Relaxed structures from a DFT study of these cases:
- solid Co(hmds)(tmeda)(C4H14NSi2) (C4H14NSi2 has SMILES C[SiH](C)[N-][SiH](C)C); molecular crystal, 2 formula units per primitive cell
- gaseous Co(hmds)(tmeda)(C4H14NSi2) (C4H14NSi2 has SMILES C[SiH](C)[N-][SiH](C)C); 2 formula units per primitive cell

They can include metastable forms, forms that only their symmetry keeps from distorting, and reference structures, such as a clean host or a free molecule. Many lattices were held, and may come from another functional.

The crystal (CoSi4C16H48N4, net moment 6 μB), relaxed in rev-vdW-DF2 with the lattice free:
{"group": "P2_1", "cell": {"a": 9.243, "b": 14.617, "c": 10.174, "beta": 104.71}, "sites": [["C", "2a", 0.0528, 0.1136, 0.6315], ["C", "2a", 0.1035, 0.7874, 0.7265], ["C", "2a", 0.1397, 0.5524, 0.2697], ["C", "2a", 0.1404, 0.0545, 0.2841], ["C", "2a", 0.1543, 0.2589, 0.9503], ["C", "2a", 0.1667, 0.4575, 0.8977], ["C", "2a", 0.1843, 0.573, 0.5129], ["C", "2a", 0.1874, 0.3294, 0.6732], ["C", "2a", 0.2301, 0.9574, 0.0516], ["C", "2a", 0.2314, 0.6881, 0.0776], ["C", "2a", 0.2956, 0.5708, 0.2525], ["C", "2a", 0.3495, 0.9317, 0.7418], ["C", "2a", 0.3521, 0.3103, 0.353], ["C", "2a", 0.4128, 0.9352, 0.3412], ["C", "2a", 0.4729, 0.6883, 0.2329], ["C", "2a", 0.4849, 0.6791, 0.7917], ["Co", "2a", 0.208, 0.7447, 0.3547], ["H", "2a", 0.0139, 0.7463, 0.6602], ["H", "2a", 0.0497, 0.8361, 0.7823], ["H", "2a", 0.0545, 0.5671, 0.1747], ["H", "2a", 0.0647, 0.0906, 0.1986], ["H", "2a", 0.0737, 0.1592, 0.5524], ["H", "2a", 0.0802, 0.0432, 0.3632], ["H", "2a", 0.0938, 0.0444, 0.6158], ["H", "2a", 0.1102, 0.3337, 0.5712], ["H", "2a", 0.1107, 0.9084, 0.5255], ["H", "2a", 0.1118, 0.6731, 0.0604], ["H", "2a", 0.113, 0.4799, 0.9773], ["H", "2a", 0.1139, 0.1392, 0.7315], ["H", "2a", 0.1147, 0.2758, 0.0411], ["H", "2a", 0.1201, 0.1878, 0.922], ["H", "2a", 0.1204, 0.9518, 0.9771], ["H", "2a", 0.1285, 0.479, 0.2936], ["H", "2a", 0.1384, 0.5042, 0.5236], ["H", "2a", 0.1601, 0.5144, 0.8254], ["H", "2a", 0.165, 0.6185, 0.5925], ["H", "2a", 0.173, 0.7405, 0.8016], ["H", "2a", 0.2353, 0.1005, 0.3272], ["H", "2a", 0.242, 0.7611, 0.0571], ["H", "2a", 0.2458, 0.2633, 0.6806], ["H", "2a", 0.2477, 0.2721, 0.3102], ["H", "2a", 0.2727, 0.3832, 0.68], ["H", "2a", 0.2778, 0.2597, 0.9812], ["H", "2a", 0.2778, 0.0251, 0.0382], ["H", "2a", 0.2779, 0.6465, 0.0071], ["H", "2a", 0.2865, 0.4453, 0.9464], ["H", "2a", 0.2873, 0.9774, 0.7941], ["H", "2a", 0.304, 0.9055, 0.0242], ["H", "2a", 0.3054, 0.5674, 0.5248], ["H", "2a", 0.3188, 0.5262, 0.1723], ["H", "2a", 0.3435, 0.3424, 0.4486], ["H", "2a", 0.36, 0.3651, 0.2806], ["H", "2a", 0.3803, 0.5553, 0.3476], ["H", "2a", 0.3989, 0.6257, 0.7843], ["H", "2a", 0.405, 0.1482, 0.1625], ["H", "2a", 0.4076, 0.9745, 0.6821], ["H", "2a", 0.4175, 0.9455, 0.4494], ["H", "2a", 0.4353, 0.8966, 0.8211], ["H", "2a", 0.4629, 0.1775, 0.6615], ["H", "2a", 0.465, 0.7319, 0.8628], ["H", "2a", 0.4678, 0.8694, 0.3332], ["H", "2a", 0.4786, 0.9899, 0.3087], ["H", "2a", 0.4823, 0.1433, 0.8353], ["H", "2a", 0.485, 0.7598, 0.2042], ["H", "2a", 0.4856, 0.1527, 0.4655], ["N", "2a", 0.1072, 0.8478, 0.249], ["N", "2a", 0.1092, 0.6117, 0.378], ["N", "2a", 0.3118, 0.7778, 0.54], ["N", "2a", 0.3131, 0.6686, 0.22], ["Si", "2a", 0.085, 0.347, 0.8115], ["Si", "2a", 0.2143, 0.9423, 0.2328], ["Si", "2a", 0.2188, 0.8494, 0.6251], ["Si", "2a", 0.4816, 0.7308, 0.6199]]}

A free molecule (16 C, 1 Co, 48 H, 4 N and 4 Si atoms, net moment 3 μB), relaxed in rev-vdW-DF2:
73
pbc="F F F"
H 0.867 -3.33 -0.677
H 1.932 -2.317 -1.701
H 0.944 -3.606 -2.454
H 1.041 -0.63 -3.097
H -0.699 -0.454 -3.334
H 0.124 -1.926 -3.956
H -3.962 -1.933 0.553
H -2.79 -1.027 1.582
H -2.272 -2.509 0.759
H -3.141 1.017 -1.388
H -3.405 0.895 0.371
H -4.464 -0.017 -0.747
H -1.419 -3.275 -1
H -1.526 -3.177 -2.775
H -2.592 -0.91 -2.588
H -3.543 -2.164 -1.765
H 2.652 -2.754 1.678
H 2 -3.917 2.864
H 2.416 -2.259 3.367
H -0.53 -2.156 4.558
H -0.726 -3.808 3.932
H -1.903 -2.544 3.5
H -2.412 1.212 2.645
H -1.615 1.882 4.083
H -2.026 0.148 4.023
H 1.027 -0.395 4.762
H 1.247 1.368 4.72
H 2.292 0.321 3.732
H 3.13 3.637 -0.621
H 4.094 2.543 0.391
H 2.459 3.017 0.911
H 2.79 -0.132 1.232
H 4.177 -0.197 0.109
H 2.74 -1.209 -0.167
H 3.133 0.121 -2.992
H 4.318 1.318 -2.436
H 2.827 1.854 -3.245
H 1.236 4.577 -1.209
H 0.077 4.773 -2.54
H 1.545 3.804 -2.785
H -1.918 2.447 0.414
H -2.144 3.931 -0.551
H -0.785 3.788 0.594
H -1.937 3.03 -3.298
H -1.937 1.287 -2.972
H -0.614 2.01 -3.906
H -0.259 -3.274 1.083
H 0.448 1.878 1.931
N 0.03 -0.714 1.599
N 0.66 1.191 -0.975
C 0.968 -2.839 -1.653
C 0.095 -1.181 -3.136
C -2.905 -1.62 0.667
C -3.428 0.34 -0.576
C -1.421 -2.575 -1.849
C -2.585 -1.604 -1.735
C 1.988 -2.86 2.549
C -0.834 -2.741 3.676
C -1.661 0.999 3.424
C 1.262 0.455 4.102
C 3.072 2.756 0.033
C 3.075 -0.22 0.174
C 3.237 1.119 -2.535
C 0.762 4.057 -2.053
C -1.392 3.235 -0.142
C -1.289 2.173 -3.049
N -0.123 -1.861 -1.84
N -2.494 -0.799 -0.495
Si 0.222 -2.326 2.16
Si 0.039 0.642 2.672
Si 2.39 1.218 -0.838
Si -0.258 2.559 -1.497
Co -0.306 -0.335 -0.272

A free molecule (16 C, 1 Co, 48 H, 4 N and 4 Si atoms, net moment 3 μB), relaxed in rev-vdW-DF2:
73
pbc="F F F"
H 0.661 -3.464 -0.593
H 1.85 -2.498 -1.51
H 0.846 -3.713 -2.365
H 1.132 -0.781 -3.007
H -0.584 -0.486 -3.306
H 0.159 -2.017 -3.893
H -3.967 -1.923 0.566
H -2.793 -1.048 1.619
H -2.278 -2.511 0.763
H -3.123 1.082 -1.284
H -3.336 0.925 0.479
H -4.451 0.065 -0.629
H -1.554 -3.284 -1.022
H -1.619 -3.122 -2.792
H -2.567 -0.808 -2.548
H -3.596 -2.037 -1.777
H 2.608 -2.873 1.458
H 2.079 -3.92 2.8
H 2.574 -2.237 3.115
H -0.263 -2.111 4.639
H -0.515 -3.775 4.068
H -1.731 -2.52 3.721
H -2.474 0.947 2.942
H -1.573 1.724 4.257
H -1.83 -0.038 4.28
H 2.393 0.512 3.423
H 1.338 -0.279 4.62
H 1.414 1.496 4.539
H 3.955 2.71 0.426
H 2.556 2.28 1.442
H 2.409 3.572 0.238
H 2.541 -0.76 0.612
H 4.134 -0.118 0.135
H 3.205 -1.088 -1.018
H 2.921 1.001 -3.279
H 4.342 1.476 -2.322
H 3.142 2.697 -2.795
H 1.473 4.361 -1.583
H 0.014 4.802 -2.491
H 1.218 3.725 -3.228
H -1.877 2.556 0.39
H -2.119 3.979 -0.662
H -0.718 3.885 0.434
H -2.046 1.222 -2.973
H -0.736 1.887 -3.967
H -2.022 2.951 -3.362
H -0.344 -3.317 1.187
H 0.167 1.875 1.875
N 0.03 -0.742 1.605
N 0.625 1.168 -1.046
C 0.859 -2.964 -1.549
C 0.151 -1.266 -3.078
C -2.909 -1.618 0.689
C -3.402 0.394 -0.48
C -1.498 -2.556 -1.845
C -2.611 -1.529 -1.717
C 2.045 -2.891 2.404
C -0.649 -2.713 3.802
C -1.617 0.821 3.625
C 1.416 0.577 3.93
C 2.859 2.586 0.429
C 3.111 -0.331 -0.223
C 3.262 1.657 -2.46
C 0.716 3.976 -2.281
C -1.363 3.296 -0.239
C -1.384 2.091 -3.097
N -0.16 -1.921 -1.788
N -2.494 -0.768 -0.451
Si 0.254 -2.345 2.181
Si 0.007 0.62 2.672
Si 2.347 1.28 -0.842
Si -0.295 2.525 -1.598
Co -0.312 -0.347 -0.265
